Relaxed structures: Pm-3m ThTe(110) on Cmc21 K2S3(010)

8 cells of ThTe(110) on 3 of K2S3(010), with [001] along [001]; the film is strained by +0.1% and −4.6% in the plane and +2.1% along its normal. The learned potential PET-MAD placed the film on the substrate, for up to three pairs of terminations. DFT then relaxed up to 6 Å on each side of the interface, with the rest of the substrate held and the rest of the film rigid, and the same atoms of each slab alone.

The interface (48 K, 72 S, 40 Te and 40 Th atoms), relaxed in r2SCAN+rVV10:
200
Lattice="0 7.3464 0 -21.8166 0 0 0 0 46.08" pbc="T T F"
S -21.803 2.17 6.68
S -14.531 2.17 6.68
S -7.259 2.17 6.68
S -20.107 1.093 7.211
S -16.252 1.124 7.192
S -12.834 1.093 7.211
S -8.979 1.124 7.192
S -5.562 1.093 7.211
S -1.707 1.124 7.192
K -14.551 5.798 7.491
K -7.279 5.798 7.491
K -0.006 5.798 7.491
K -18.195 3.394 8.109
K -10.923 3.394 8.109
K -3.651 3.394 8.109
K -18.176 7.344 9.53
K -10.904 7.344 9.53
K -3.632 7.344 9.53
K -14.543 2.008 9.733
K -7.271 2.008 9.733
K 0.001 2.008 9.733
S -16.225 4.847 10.171
S -8.953 4.847 10.171
S -1.681 4.847 10.171
S -20.142 4.85 10.173
S -12.87 4.85 10.173
S -5.598 4.85 10.173
S -14.55 6.008 10.636
S -7.278 6.008 10.636
S -0.005 6.008 10.636
S -18.182 2.368 11.586
S -10.91 2.368 11.586
S -3.637 2.368 11.586
S -19.844 1.186 12.037
S -16.517 1.186 12.037
S -12.572 1.186 12.037
S -9.245 1.186 12.037
S -5.3 1.186 12.037
S -1.973 1.186 12.037
K -18.18 5.715 12.585
K -10.908 5.715 12.585
K -3.636 5.715 12.585
K -14.544 3.683 12.885
K -7.272 3.683 12.885
K 0 3.683 12.885
K -14.544 0.01 14.352
K -7.272 0.01 14.352
K 0 0.01 14.352
K -18.18 2.042 14.652
K -10.908 2.042 14.652
K -3.636 2.042 14.652
S -19.844 4.859 15.201
S -16.517 4.859 15.201
S -12.572 4.859 15.201
S -9.245 4.859 15.201
S -5.3 4.859 15.201
S -1.973 4.859 15.201
S -18.18 6.037 15.651
S -10.908 6.037 15.651
S -3.636 6.037 15.651
S -14.544 2.363 16.522
S -7.272 2.363 16.522
S 0 2.363 16.522
S -20.153 1.186 16.972
S -16.208 1.186 16.972
S -12.881 1.186 16.972
S -8.936 1.186 16.972
S -5.609 1.186 16.972
S -1.663 1.186 16.972
K -14.544 5.715 17.521
K -7.272 5.715 17.521
K 0 5.715 17.521
K -18.18 3.683 17.821
K -10.908 3.683 17.821
K -3.636 3.683 17.821
K -18.18 0.01 19.288
K -10.908 0.01 19.288
K -3.636 0.01 19.288
K -14.544 2.042 19.588
K -7.272 2.042 19.588
K 0 2.042 19.588
S -20.153 4.859 20.136
S -16.208 4.859 20.136
S -12.881 4.859 20.136
S -8.936 4.859 20.136
S -5.609 4.859 20.136
S -1.663 4.859 20.136
S -7.276 6.052 20.542
S 0.001 6.053 20.545
S -14.544 6.051 20.576
S -10.956 2.407 21.519
S -3.612 2.41 21.484
S -18.185 2.341 21.576
S -9.281 1.157 21.728
S -19.854 1.073 21.804
S -12.604 1.185 21.837
S -5.254 1.166 21.779
S -16.506 1.159 21.888
S -1.976 1.181 21.887
K -21.786 3.594 22.61
K -7.217 3.605 22.604
K -18.08 5.712 22.599
K -11.017 5.745 22.646
K -3.709 5.723 22.582
K -14.562 3.722 22.829
K -7.309 7.248 23.626
K -0.091 6.99 23.721
K -14.343 0.799 24.516
K -9.706 1.976 24.622
K -19.102 1.7 24.672
K -3.445 1.872 24.672
S -1.885 4.68 24.782
S -8.945 4.934 25.016
S -20.078 4.78 25.075
S -6.409 2.293 25.489
S -16.973 7.01 25.523
S -11.637 7.182 25.537
S -16.495 2.929 25.608
S -12.309 3.139 25.554
S -5.352 6.46 25.694
Th -6.882 4.609 26.731
Th -17.869 4.861 26.707
Th -0.447 4.76 26.906
Th -11.097 5 26.91
Th -5.91 0.887 27.889
Th -16.841 1.157 27.919
Th -11.766 1.293 27.906
Te -3.362 2.968 28.132
Te -14.236 6.614 28.208
Te -3.091 6.625 28.234
Te -8.774 6.764 28.238
Th -0.656 1.198 28.308
Te -19.732 2.881 28.255
Te -8.96 2.873 28.273
Te -19.816 6.74 28.273
Te -14.334 2.968 28.386
Th -3.326 4.802 30.847
Th -19.69 1.141 30.928
Th -14.257 1.116 30.917
Th -8.8 1.129 30.92
Th -3.328 1.133 30.868
Te -6.08 2.942 30.88
Th -19.691 4.815 30.885
Th -14.258 4.806 30.92
Th -8.799 4.808 30.886
Te -16.977 6.662 30.922
Te -11.52 6.656 30.895
Te -6.057 6.661 30.932
Te -16.98 2.95 30.965
Te -11.534 2.947 30.982
Te -0.61 2.971 30.993
Te -0.595 6.67 31.017
Th -16.975 1.133 33.667
Th -11.521 1.133 33.667
Th -6.067 1.133 33.667
Th -0.612 1.133 33.667
Te -19.702 2.969 33.667
Te -14.248 2.969 33.667
Te -8.794 2.969 33.667
Te -3.34 2.969 33.667
Th -16.975 4.806 33.667
Th -11.521 4.806 33.667
Th -6.067 4.806 33.667
Th -0.612 4.806 33.667
Te -19.702 6.642 33.667
Te -14.248 6.642 33.667
Te -8.794 6.642 33.667
Te -3.34 6.642 33.667
Te -16.978 2.973 36.394
Te -11.524 2.973 36.394
Te -6.07 2.973 36.394
Te -0.616 2.973 36.394
Te -16.978 6.646 36.394
Te -11.524 6.646 36.394
Te -6.07 6.646 36.394
Te -0.616 6.646 36.394
Th -19.704 1.14 36.474
Th -14.25 1.14 36.474
Th -8.796 1.14 36.474
Th -3.342 1.14 36.474
Th -19.704 4.813 36.474
Th -14.25 4.813 36.474
Th -8.796 4.813 36.474
Th -3.342 4.813 36.474
Th -16.983 1.14 38.989
Th -11.528 1.14 38.989
Th -6.074 1.14 38.989
Th -0.62 1.14 38.989
Th -16.983 4.813 38.989
Th -11.528 4.813 38.989
Th -6.074 4.813 38.989
Th -0.62 4.813 38.989
Te -19.706 2.978 39.315
Te -14.252 2.978 39.315
Te -8.798 2.978 39.315
Te -3.344 2.978 39.315
Te -19.706 6.651 39.315
Te -14.252 6.651 39.315
Te -8.798 6.651 39.315
Te -3.344 6.651 39.315

The strained slab of Pm-3m ThTe(110) alone (40 Te and 40 Th atoms), relaxed in r2SCAN+rVV10:
80
Lattice="0 7.3464 0 -21.8166 0 0 0 0 25.6" pbc="T T F"
Te -19.716 2.998 7.174
Te -14.261 2.999 7.174
Te -8.807 2.999 7.175
Te -3.353 2.998 7.174
Te -19.716 6.673 7.174
Te -14.261 6.672 7.174
Te -8.808 6.672 7.175
Te -3.353 6.673 7.173
Th -16.987 1.163 7.433
Th -11.535 1.163 7.433
Th -6.082 1.163 7.432
Th -0.627 1.163 7.434
Th -16.99 4.836 7.434
Th -11.535 4.836 7.433
Th -6.08 4.836 7.434
Th -0.626 4.836 7.437
Th -19.716 1.161 9.992
Th -14.261 1.16 9.993
Th -8.807 1.16 9.993
Th -3.352 1.16 9.991
Te -16.988 2.998 10.044
Te -11.534 2.998 10.045
Te -6.079 2.998 10.044
Te -0.625 2.998 10.046
Th -19.715 4.834 9.993
Th -14.261 4.833 9.993
Th -8.806 4.833 9.994
Th -3.351 4.834 9.992
Te -16.988 6.672 10.044
Te -11.533 6.671 10.045
Te -6.079 6.672 10.044
Te -0.625 6.672 10.046
Th -16.986 1.16 12.802
Th -11.532 1.16 12.802
Th -6.078 1.16 12.802
Th -0.624 1.16 12.802
Te -19.713 2.996 12.802
Te -14.259 2.996 12.802
Te -8.805 2.996 12.802
Te -3.351 2.996 12.802
Th -16.986 4.833 12.802
Th -11.532 4.833 12.802
Th -6.078 4.833 12.802
Th -0.624 4.833 12.802
Te -19.713 6.67 12.802
Te -14.259 6.67 12.802
Te -8.805 6.67 12.802
Te -3.351 6.67 12.802
Te -16.99 3 15.529
Te -11.536 3 15.529
Te -6.082 3 15.529
Te -0.627 3 15.529
Te -16.99 6.673 15.529
Te -11.536 6.673 15.529
Te -6.082 6.673 15.529
Te -0.627 6.673 15.529
Th -19.716 1.167 15.609
Th -14.262 1.167 15.609
Th -8.808 1.167 15.609
Th -3.353 1.167 15.609
Th -19.716 4.84 15.609
Th -14.262 4.84 15.609
Th -8.808 4.84 15.609
Th -3.353 4.84 15.609
Th -16.994 1.167 18.124
Th -11.54 1.167 18.124
Th -6.086 1.167 18.124
Th -0.631 1.167 18.124
Th -16.994 4.84 18.124
Th -11.54 4.84 18.124
Th -6.086 4.84 18.124
Th -0.631 4.84 18.124
Te -19.718 3.005 18.45
Te -14.264 3.005 18.45
Te -8.809 3.005 18.45
Te -3.355 3.005 18.45
Te -19.718 6.678 18.45
Te -14.264 6.678 18.45
Te -8.809 6.678 18.45
Te -3.355 6.678 18.45

The interface (48 K, 72 S, 40 Te and 40 Th atoms), relaxed in r2SCAN+rVV10:
200
Lattice="0 7.3464 0 -21.8166 0 0 0 0 46.08" pbc="T T F"
K -14.557 7.215 6.852
K -7.285 7.215 6.852
K -0.013 7.215 6.852
K -18.189 2.218 7.005
K -10.917 2.218 7.005
K -3.644 2.218 7.005
S -19.853 4.879 7.452
S -16.512 4.864 7.46
S -12.581 4.879 7.452
S -9.239 4.864 7.46
S -5.309 4.879 7.452
S -1.967 4.864 7.46
S -18.179 6.049 7.888
S -10.907 6.049 7.888
S -3.635 6.049 7.888
S -14.547 2.369 8.805
S -7.275 2.369 8.805
S -0.003 2.369 8.805
S -16.228 1.197 9.247
S -8.955 1.197 9.247
S -1.683 1.197 9.247
S -20.142 1.192 9.25
S -12.87 1.192 9.25
S -5.597 1.192 9.25
K -14.543 5.654 9.848
K -7.271 5.654 9.848
K 0.001 5.654 9.848
K -18.185 3.748 10.121
K -10.913 3.748 10.121
K -3.641 3.748 10.121
K -18.18 0.01 11.589
K -10.908 0.01 11.589
K -3.636 0.01 11.589
K -14.544 2.042 11.889
K -7.272 2.042 11.889
K 0 2.042 11.889
S -20.153 4.859 12.437
S -16.208 4.859 12.437
S -12.881 4.859 12.437
S -8.936 4.859 12.437
S -5.609 4.859 12.437
S -1.663 4.859 12.437
S -14.544 6.037 12.888
S -7.272 6.037 12.888
S 0 6.037 12.888
S -18.18 2.363 13.758
S -10.908 2.363 13.758
S -3.636 2.363 13.758
S -19.844 1.186 14.209
S -16.517 1.186 14.209
S -12.572 1.186 14.209
S -9.245 1.186 14.209
S -5.3 1.186 14.209
S -1.973 1.186 14.209
K -18.18 5.715 14.758
K -10.908 5.715 14.758
K -3.636 5.715 14.758
K -14.544 3.683 15.057
K -7.272 3.683 15.057
K 0 3.683 15.057
K -14.544 0.01 16.525
K -7.272 0.01 16.525
K 0 0.01 16.525
K -18.18 2.042 16.824
K -10.908 2.042 16.824
K -3.636 2.042 16.824
S -19.844 4.859 17.373
S -16.517 4.859 17.373
S -12.572 4.859 17.373
S -9.245 4.859 17.373
S -5.3 4.859 17.373
S -1.973 4.859 17.373
S -18.18 6.037 17.823
S -10.908 6.037 17.823
S -3.636 6.037 17.823
S -14.544 2.363 18.694
S -7.272 2.363 18.694
S 0 2.363 18.694
S -20.153 1.186 19.145
S -16.208 1.186 19.145
S -12.881 1.186 19.145
S -8.936 1.186 19.145
S -5.609 1.186 19.145
S -1.663 1.186 19.145
K -14.544 5.715 19.693
K -7.272 5.715 19.693
K 0 5.715 19.693
K -3.642 3.661 19.884
K -18.064 3.713 20.113
K -11 3.672 20.099
K -3.768 7.114 21.105
K -11.091 7.305 21.372
K -18.183 7.326 21.503
K -7.497 2.111 21.775
K -0.111 2.147 21.785
K -14.72 2.301 22.094
S -1.838 4.977 22.177
S -8.812 5.138 22.313
S -16.093 5.255 22.306
S -20.268 4.81 22.355
S -12.832 5.003 22.355
S -5.466 4.729 22.515
S -14.365 6.412 22.457
S -0.113 6.051 22.639
S -7.014 6.12 22.7
S -17.813 2.431 23.298
S -10.482 2.142 23.412
K -20.376 2.486 24.922
K -8.064 3.44 24.865
K -3.339 5.902 24.89
K -9.336 6.914 24.897
K -14.65 5.174 25.058
S -11.127 3.166 25.187
S -17.454 3.354 25.208
K -19.939 5.987 25.16
S -0.855 0.518 25.905
S -0.866 4.238 25.948
S -12.146 7.207 25.891
S -17.186 7.274 25.896
S -6.4 0.561 26.008
Th -11.84 2.044 27.561
Th -17.232 2.084 27.616
Th -0.961 2.362 27.977
Th -0.888 6.033 28.022
Th -6.346 2.24 28.246
Te -14.534 4.045 28.246
Te -9.055 4.165 28.208
Te -3.724 4.189 28.242
Th -11.834 5.927 28.187
Th -17.245 5.954 28.206
Th -6.364 6.129 28.217
Te -19.925 4.119 28.316
Te -19.98 0.489 28.371
Te -14.554 0.455 28.425
Te -9.149 0.484 28.38
Te -3.611 0.492 28.386
Te -0.906 4.16 30.942
Te -17.27 0.464 30.994
Te -11.842 0.462 30.984
Te -6.387 0.491 30.997
Te -0.898 0.492 30.983
Th -19.986 2.316 31.011
Th -14.555 2.295 31.006
Th -9.12 2.328 30.988
Th -3.642 2.334 30.998
Te -11.832 4.143 31.032
Te -6.38 4.163 30.998
Th -19.996 5.986 31.008
Th -14.549 5.96 31.016
Th -9.111 5.981 31
Th -3.649 5.996 31
Te -17.268 4.144 31.052
Te -20.006 0.478 33.754
Te -14.552 0.478 33.754
Te -9.098 0.478 33.754
Te -3.643 0.478 33.754
Th -17.279 2.315 33.754
Th -11.825 2.315 33.754
Th -6.37 2.315 33.754
Th -0.916 2.315 33.754
Te -20.006 4.151 33.754
Te -14.552 4.151 33.754
Te -9.098 4.151 33.754
Te -3.643 4.151 33.754
Th -17.279 5.988 33.754
Th -11.825 5.988 33.754
Th -6.37 5.988 33.754
Th -0.916 5.988 33.754
Te -17.282 0.482 36.481
Te -11.828 0.482 36.481
Te -6.374 0.482 36.481
Te -0.92 0.482 36.481
Te -17.282 4.155 36.481
Te -11.828 4.155 36.481
Te -6.374 4.155 36.481
Te -0.92 4.155 36.481
Th -20.008 2.322 36.561
Th -14.554 2.322 36.561
Th -9.1 2.322 36.561
Th -3.646 2.322 36.561
Th -20.008 5.995 36.561
Th -14.554 5.995 36.561
Th -9.1 5.995 36.561
Th -3.646 5.995 36.561
Th -17.286 2.322 39.075
Th -11.832 2.322 39.075
Th -6.378 2.322 39.075
Th -0.924 2.322 39.075
Th -17.286 5.995 39.075
Th -11.832 5.995 39.075
Th -6.378 5.995 39.075
Th -0.924 5.995 39.075
Te -20.01 0.487 39.402
Te -14.556 0.487 39.402
Te -9.102 0.487 39.402
Te -3.648 0.487 39.402
Te -20.01 4.16 39.402
Te -14.556 4.16 39.402
Te -9.102 4.16 39.402
Te -3.648 4.16 39.402
